Relaxed structures: LaAl0.25Sc0.75O3/SrHf0.5Ge0.5O3 on SrTiO3(001)

Each layer is strained to the substrate's lattice, and an alloy is one ordered cell. In a superlattice, the layers' middles were held while the interfaces relaxed.

Bulk SrHf0.5Ge0.5O3, strained in its (001) plane, started from a⁻a⁻c⁺ tilts (SrHf0.5Ge0.5O3), relaxed in r2SCAN:
{"group": "P2_1/c", "cell": {"a": 5.524, "b": 5.524, "c": 9.674, "beta": 124.75}, "sites": [["Ge", "2b", 0.5, 0, 0], ["Hf", "2c", 0, 0, 0.5], ["O", "4e", 0.2314, 0.0011, 0.7596], ["O", "4e", 0.2646, 0.7285, 0.5146], ["O", "4e", 0.2864, 0.2496, 0.5145], ["Sr", "4e", 0.2515, 0.0036, 0.2502]]}

A superlattice of the two layers (3 Al, 7 Ge, 6 Hf, 11 La, 72 O, 8 Sc and 13 Sr atoms), relaxed in r2SCAN:
120
Lattice="5.524 0 0 0 5.524 0 0.0902 0.072 48.2901" pbc="T T T"
Ge 2.737 2.753 0.007
O 4.144 1.414 0.212
O 4.113 4.148 0.214
O 0.257 0.053 1.892
La 5.521 2.714 1.89
O 2.517 2.797 1.9
La 2.753 5.489 1.887
O 3.758 1.01 3.736
O 4.533 3.779 3.735
Sc 5.503 0.028 4.025
Sc 2.797 2.786 4.026
O 1.048 1.743 4.31
O 1.722 4.498 4.318
La 2.732 0.164 6.114
O 3.189 2.702 6.083
La 0.062 2.945 6.125
O 5.127 5.463 6.165
O 1.195 1.504 7.813
O 1.493 4.379 7.812
Al 0.033 0.026 8.139
Sc 2.795 2.788 8.139
O 4.096 1.197 8.466
O 4.394 4.073 8.465
O 0.476 0.12 10.084
La 5.525 2.624 10.115
La 2.849 5.403 10.12
O 2.365 2.889 10.161
O 3.884 1.108 11.829
O 4.502 3.874 11.839
Sc 0.049 0.04 12.209
Sc 2.811 2.802 12.209
O 1.12 1.729 12.579
O 1.738 4.495 12.589
La 2.773 0.2 14.297
O 3.256 2.715 14.256
La 0.097 2.979 14.302
O 5.145 5.484 14.334
O 1.229 1.531 15.943
O 1.52 4.405 15.951
Al 0.057 0.06 16.265
Sc 2.83 2.817 16.275
O 4.131 1.235 16.591
O 4.419 4.109 16.602
O 0.483 0.151 18.189
La 0.035 2.667 18.252
O 2.426 2.89 18.294
La 2.865 5.44 18.26
O 3.919 1.143 19.973
O 4.564 3.865 20.065
Sc 0.106 0.065 20.27
Sc 2.827 2.831 20.344
O 1.788 4.537 20.531
O 1.103 1.805 20.639
Sr 2.826 0.201 22.343
La 0.1 2.991 22.32
O 5.343 5.502 22.389
O 3.161 2.84 22.486
O 1.395 1.68 24.189
O 1.648 4.295 24.226
Hf 0.073 0.11 24.409
Ge 2.873 2.867 24.376
O 4.057 1.419 24.549
O 4.306 4.054 24.585
O 2.674 2.842 26.295
Sr 2.857 0.069 26.394
Sr 0.088 2.849 26.404
O 0.243 0.095 26.47
O 4.427 1.528 28.307
O 4.167 4.404 28.291
Ge 0.104 0.075 28.374
Hf 2.84 2.834 28.367
O 1.276 4.137 28.439
O 1.558 1.255 28.451
O 5.553 0.075 30.281
Sr 2.861 0.063 30.363
Sr 0.085 2.826 30.363
O 2.889 2.842 30.432
Hf 0.09 0.072 32.347
O 4.019 1.359 32.348
O 1.376 1.667 32.347
Ge 2.852 2.834 32.347
O 4.327 4.002 32.348
O 1.684 4.31 32.346
Sr 2.852 0.072 34.34
Sr 0.09 2.834 34.34
O 2.851 2.835 34.264
O 0.091 0.072 34.416
Ge 0.09 0.072 36.333
O 1.565 1.24 36.333
O 4.447 1.548 36.332
Hf 2.852 2.834 36.333
O 1.257 4.121 36.334
O 4.138 4.429 36.332
O 0.089 0.072 38.25
Sr 2.852 0.072 38.326
Sr 0.09 2.834 38.326
O 2.853 2.834 38.401
O 1.363 1.682 40.326
Ge 2.846 2.835 40.341
O 1.696 4.321 40.327
Hf 0.095 0.074 40.358
O 4.008 1.353 40.365
O 4.331 3.994 40.366
O 2.802 2.832 42.292
O 0.155 0.066 42.438
Sr 2.852 0.074 42.371
Sr 0.091 2.841 42.371
O 4.43 1.523 44.323
O 4.159 4.408 44.319
Ge 0.085 0.067 44.428
Hf 2.861 2.83 44.359
O 1.544 1.257 44.456
O 1.278 4.137 44.452
O 5.483 0.075 46.379
Sr 0.097 2.804 46.403
O 2.999 2.841 46.449
Sr 2.864 5.574 46.404
O 1.528 1.429 48.221
O 1.449 4.162 48.228
Al 0.136 5.58 48.262
